Relaxed structures from a DFT study of Nb on Ir's site at the 1/2⟨110⟩ edge dislocation in Ir (Fm-3m)

They can include metastable forms and reference structures, such as a clean host or a free molecule. Learned potentials proposed many of the starting structures, and made any amorphous part.

The defect in the perfect supercell (Ir287Nb), relaxed in PBEsol with the first 48 atoms held:
288
Lattice="21.6691 0 0 10.8345 19.9043 0 0 0 9.383" pbc="T T T"
Ir 5.417 6.635 0
Ir 8.126 6.635 0
Ir 10.835 6.635 0
Ir 13.543 6.635 0
Ir 9.48 2.212 0.782
Ir 17.606 8.846 0.782
Ir 20.315 8.846 0.782
Ir 23.023 8.846 0.782
Ir 20.315 15.481 0.782
Ir 8.126 4.423 1.564
Ir 10.835 4.423 1.564
Ir 18.96 11.058 1.564
Ir 21.669 11.058 1.564
Ir 9.48 0 2.346
Ir 6.772 6.635 2.346
Ir 9.48 6.635 2.346
Ir 12.189 6.635 2.346
Ir 20.315 13.27 2.346
Ir 16.252 8.846 3.128
Ir 18.96 8.846 3.128
Ir 21.669 8.846 3.128
Ir 24.378 8.846 3.128
Ir 9.48 4.423 3.91
Ir 20.315 11.058 3.91
Ir 5.417 6.635 4.692
Ir 8.126 6.635 4.692
Ir 10.835 6.635 4.692
Ir 13.543 6.635 4.692
Ir 9.48 2.212 5.473
Ir 17.606 8.846 5.473
Ir 20.315 8.846 5.473
Ir 23.023 8.846 5.473
Ir 20.315 15.481 5.473
Ir 8.126 4.423 6.255
Ir 10.835 4.423 6.255
Ir 18.96 11.058 6.255
Ir 21.669 11.058 6.255
Ir 9.48 0 7.037
Ir 6.772 6.635 7.037
Ir 9.48 6.635 7.037
Ir 12.189 6.635 7.037
Ir 20.315 13.27 7.037
Ir 16.252 8.846 7.819
Ir 18.96 8.846 7.819
Ir 21.669 8.846 7.819
Ir 24.378 8.846 7.819
Ir 9.48 4.423 8.601
Ir 20.315 11.058 8.601
Ir 0.001 0.003 0.001
Ir 2.709 0.001 0
Ir 5.42 0.002 0.001
Ir 8.127 0.001 0
Ir 10.833 0 0
Ir 13.541 0.003 0.001
Ir 16.251 0.001 0
Ir 18.959 0.002 0.001
Ir 16.251 6.637 0
Ir 18.961 6.636 0
Ir 21.668 6.636 0.001
Ir 24.378 6.636 0
Ir 8.126 13.269 0
Ir 10.834 13.269 0.001
Ir 13.542 13.27 -0.001
Ir 18.961 13.269 0
Ir 21.669 13.269 0
Ir 24.377 13.269 -0.001
Ir 27.087 13.27 -0.001
Ir 1.368 2.235 0.788
Ir 4.066 2.213 0.783
Ir 6.773 2.212 0.783
Ir 12.187 2.212 0.782
Ir 14.894 2.213 0.782
Ir 17.591 2.235 0.788
Ir 20.314 2.212 0.78
Ir 6.771 8.844 0.782
Ir 9.48 8.846 0.781
Ir 12.189 8.845 0.783
Ir 14.897 8.845 0.783
Ir 25.732 8.845 0.782
Ir 9.48 15.48 0.784
Ir 12.187 15.482 0.78
Ir 14.897 15.482 0.779
Ir 17.608 15.481 0.782
Ir 23.022 15.48 0.781
Ir 25.732 15.482 0.779
Ir 28.443 15.482 0.781
Ir 2.71 4.425 1.564
Ir 5.419 4.424 1.564
Ir 13.541 4.424 1.564
Ir 16.25 4.425 1.564
Ir 18.961 4.427 1.563
Ir 21.668 4.427 1.563
Ir 8.125 11.055 1.564
Ir 10.836 11.055 1.565
Ir 13.543 11.058 1.564
Ir 16.253 11.057 1.563
Ir 24.377 11.057 1.563
Ir 27.086 11.057 1.563
Ir 10.834 17.694 1.563
Ir 13.543 17.694 1.563
Ir 16.256 17.692 1.567
Ir 18.962 17.693 1.563
Ir 21.667 17.693 1.564
Ir 24.373 17.692 1.567
Ir 27.085 17.694 1.562
Ir 29.794 17.693 1.563
Ir 1.355 0.002 2.343
Ir 4.062 -0.001 2.345
Ir 6.773 0 2.346
Ir 12.187 0.001 2.346
Ir 14.898 0 2.344
Ir 17.605 0.003 2.343
Ir 20.314 -0.002 2.346
Ir 4.062 6.633 2.346
Ir 14.898 6.633 2.346
Ir 17.605 6.637 2.346
Ir 20.315 6.634 2.348
Ir 23.024 6.637 2.346
Ir 12.187 13.271 2.346
Ir 14.899 13.268 2.344
Ir 17.606 13.27 2.345
Ir 23.023 13.269 2.345
Ir 25.731 13.268 2.344
Ir 28.442 13.27 2.345
Ir 9.48 13.248 2.362
Ir 2.711 2.212 3.13
Ir 5.418 2.212 3.129
Ir 8.126 2.212 3.128
Ir 10.834 2.212 3.128
Ir 13.542 2.212 3.128
Ir 16.249 2.212 3.13
Ir 18.959 2.212 3.122
Ir 21.67 2.212 3.123
Ir 5.418 8.847 3.128
Ir 8.126 8.845 3.128
Ir 10.835 8.844 3.128
Ir 13.543 8.847 3.128
Ir 10.834 15.483 3.131
Ir 13.544 15.48 3.125
Ir 16.253 15.481 3.127
Ir 18.96 15.481 3.127
Ir 21.669 15.481 3.127
Ir 24.377 15.48 3.127
Ir 27.085 15.481 3.125
Ir 29.795 15.483 3.131
Ir 4.064 4.424 3.911
Ir 6.772 4.423 3.91
Ir 12.188 4.423 3.91
Ir 14.896 4.424 3.911
Ir 17.606 4.424 3.909
Ir 20.315 4.425 3.908
Ir 23.024 4.423 3.909
Ir 6.771 11.058 3.91
Ir 9.48 11.056 3.911
Ir 12.189 11.057 3.91
Ir 14.899 11.057 3.909
Ir 17.607 11.058 3.909
Ir 23.023 11.058 3.909
Ir 25.731 11.057 3.908
Ir 12.216 17.692 3.91
Ir 14.905 17.693 3.91
Ir 17.61 17.693 3.91
Ir 20.315 17.693 3.91
Ir 23.019 17.692 3.909
Ir 25.724 17.692 3.909
Ir 28.413 17.693 3.909
Ir 31.149 17.693 3.91
Ir 0 -0.002 4.689
Ir 2.709 0 4.694
Ir 5.418 0.001 4.692
Ir 8.126 0.001 4.692
Ir 10.835 0.001 4.692
Ir 13.542 0 4.692
Ir 16.251 0.001 4.694
Ir 16.252 6.634 4.692
Ir 18.96 6.636 4.691
Ir 21.669 6.636 4.691
Ir 24.377 6.634 4.691
Ir 8.125 13.269 4.697
Ir 10.836 13.269 4.697
Ir 13.546 13.269 4.689
Ir 16.253 13.27 4.691
Ir 18.961 13.27 4.691
Ir 21.669 13.27 4.691
Ir 24.377 13.269 4.691
Ir 27.084 13.269 4.689
Ir 29.795 19.902 4.689
Ir 1.353 2.211 5.474
Ir 4.064 2.213 5.475
Ir 6.772 2.212 5.474
Ir 12.189 2.212 5.474
Ir 14.896 2.212 5.475
Ir 17.608 2.21 5.473
Ir 20.315 2.233 5.457
Ir 6.771 8.845 5.473
Ir 9.48 8.847 5.471
Ir 12.189 8.845 5.473
Ir 14.897 8.848 5.473
Ir 25.733 8.848 5.474
Ir 9.481 15.483 5.473
Ir 12.19 15.478 5.477
Ir 14.897 15.481 5.475
Ir 17.608 15.48 5.473
Ir 23.022 15.481 5.473
Ir 25.733 15.482 5.475
Ir 28.44 15.479 5.476
Ir 2.709 4.424 6.256
Ir 5.418 4.424 6.256
Ir 13.543 4.424 6.256
Ir 16.252 4.423 6.255
Ir 18.959 4.426 6.255
Ir 21.67 4.426 6.255
Ir 8.127 11.054 6.257
Ir 10.834 11.054 6.257
Ir 13.545 11.056 6.255
Ir 16.254 11.057 6.255
Ir 24.376 11.057 6.255
Ir 27.085 11.056 6.255
Ir 10.835 17.693 6.256
Ir 13.545 17.692 6.257
Ir 16.257 17.693 6.253
Ir 18.962 17.693 6.255
Ir 21.668 17.693 6.256
Ir 24.374 17.693 6.253
Ir 27.086 17.692 6.256
Ir 29.796 17.692 6.256
Ir 1.352 -0.001 7.038
Ir 4.063 -0.001 7.04
Ir 6.773 0.001 7.038
Ir 12.187 0 7.038
Ir 14.898 -0.001 7.04
Ir 17.608 -0.001 7.039
Ir 20.315 0.001 7.035
Ir 4.063 6.636 7.037
Ir 14.898 6.636 7.037
Ir 17.606 6.636 7.037
Ir 20.315 6.635 7.038
Ir 23.024 6.636 7.037
Ir 12.204 13.246 7.031
Ir 28.427 13.246 7.031
Ir 9.481 13.269 7.039
Ir 14.901 13.268 7.037
Ir 17.608 13.268 7.037
Ir 23.022 13.269 7.036
Ir 25.729 13.268 7.037
Ir 2.707 2.211 7.82
Ir 5.418 2.212 7.82
Ir 8.126 2.212 7.819
Ir 10.834 2.212 7.819
Ir 13.542 2.212 7.82
Ir 16.253 2.211 7.82
Ir 18.961 2.212 7.819
Ir 21.669 2.212 7.819
Ir 5.417 8.845 7.819
Ir 8.127 8.845 7.819
Ir 10.834 8.845 7.819
Ir 13.544 8.845 7.819
Ir 10.836 15.479 7.819
Ir 13.544 15.48 7.819
Ir 16.254 15.478 7.818
Ir 18.962 15.481 7.819
Ir 21.668 15.481 7.819
Ir 24.375 15.479 7.818
Ir 27.086 15.48 7.819
Ir 29.794 15.479 7.818
Ir 4.064 4.424 8.601
Ir 6.772 4.423 8.601
Ir 12.188 4.423 8.601
Ir 14.897 4.424 8.601
Ir 17.606 4.427 8.599
Ir 20.315 4.42 8.6
Ir 23.024 4.427 8.599
Ir 6.771 11.054 8.603
Ir 9.48 11.061 8.602
Ir 12.189 11.054 8.603
Ir 14.898 11.057 8.602
Ir 17.607 11.057 8.601
Ir 23.023 11.058 8.601
Ir 25.731 11.057 8.601
Ir 12.191 17.693 8.601
Ir 14.922 17.693 8.6
Ir 17.605 17.692 8.601
Ir 20.315 17.693 8.601
Ir 23.024 17.693 8.601
Ir 25.707 17.693 8.602
Ir 28.439 17.693 8.601
Nb 31.149 17.692 8.601
Ir 16.253 13.269 9.382
